Relaxed structures: Fm-3m Al(111) on R-3m RbLuS2(10-14)

16 cells of Al(111) on 3 of RbLuS2(10-14), with [2-1-1] along [3-2-1-1]; the film is strained by −0.4% and −3.8% in the plane and +1.9% along its normal. The learned potential PET-MAD placed the film on the substrate, for up to three pairs of terminations. DFT then relaxed up to 6 Å on each side of the interface, with the rest of the substrate held and the rest of the film rigid, and the same atoms of each slab alone.

The strained slab of Fm-3m Al(111) alone (Al96), relaxed in r2SCAN+rVV10:
96
Lattice="3.9486 8.863 0 -11.8458 0 0 0 0 25.6" pbc="T T F"
Al -1.332 0.551 6.94
Al -8.489 1.104 6.941
Al -3.8 1.658 6.941
Al 0.888 2.212 6.94
Al -6.267 2.765 6.939
Al -1.58 3.321 6.939
Al -8.737 3.873 6.94
Al -4.046 4.428 6.939
Al 0.641 4.982 6.939
Al -6.514 5.535 6.942
Al -1.826 6.09 6.939
Al 2.862 6.646 6.94
Al -4.293 7.198 6.941
Al 0.395 7.752 6.94
Al -6.762 8.307 6.941
Al -2.073 8.86 6.94
Al -4.442 0.199 9.292
Al 0.247 0.753 9.292
Al -6.91 1.307 9.291
Al -2.221 1.861 9.292
Al -9.378 2.414 9.292
Al -4.688 2.969 9.291
Al 0 3.522 9.292
Al -7.157 4.076 9.291
Al -2.468 4.63 9.292
Al 2.221 5.184 9.292
Al -4.935 5.738 9.291
Al -0.246 6.292 9.291
Al -7.403 6.846 9.291
Al -2.714 7.4 9.291
Al 1.974 7.954 9.291
Al -5.182 8.507 9.292
Al -2.871 0.405 11.628
Al -10.027 0.959 11.628
Al -5.338 1.513 11.628
Al -0.65 2.067 11.628
Al -7.806 2.621 11.628
Al -3.117 3.175 11.628
Al 1.571 3.728 11.628
Al -5.585 4.282 11.628
Al -0.896 4.836 11.628
Al -8.053 5.39 11.628
Al -3.364 5.944 11.628
Al 1.325 6.498 11.628
Al -5.832 7.052 11.628
Al -1.143 7.606 11.628
Al 3.546 8.16 11.628
Al -3.611 8.714 11.628
Al -5.997 0.035 13.967
Al -1.308 0.59 13.967
Al -8.464 1.143 13.967
Al -3.775 1.697 13.967
Al 0.913 2.251 13.967
Al -6.243 2.805 13.967
Al -1.554 3.359 13.967
Al -8.711 3.913 13.967
Al -4.022 4.467 13.967
Al 0.667 5.021 13.967
Al -6.49 5.575 13.967
Al -1.801 6.129 13.967
Al 2.888 6.683 13.967
Al -4.269 7.237 13.967
Al 0.42 7.791 13.967
Al -6.737 8.345 13.967
Al -4.418 0.234 16.302
Al 0.271 0.788 16.302
Al -6.886 1.342 16.302
Al -2.197 1.896 16.302
Al -9.354 2.45 16.302
Al -4.665 3.004 16.302
Al 0.024 3.558 16.302
Al -7.133 4.112 16.302
Al -2.444 4.666 16.302
Al 2.245 5.22 16.302
Al -4.912 5.774 16.302
Al -0.223 6.327 16.302
Al -7.38 6.881 16.302
Al -2.691 7.435 16.302
Al 1.998 7.989 16.302
Al -5.159 8.543 16.302
Al -2.847 0.426 18.661
Al -10.004 0.98 18.661
Al -5.315 1.534 18.661
Al -0.626 2.088 18.661
Al -7.783 2.642 18.661
Al -3.094 3.196 18.661
Al 1.595 3.749 18.661
Al -5.562 4.303 18.661
Al -0.873 4.857 18.661
Al -8.03 5.411 18.661
Al -3.341 5.965 18.661
Al 1.348 6.519 18.661
Al -5.809 7.073 18.661
Al -1.12 7.627 18.661
Al 3.569 8.181 18.661
Al -3.587 8.735 18.661
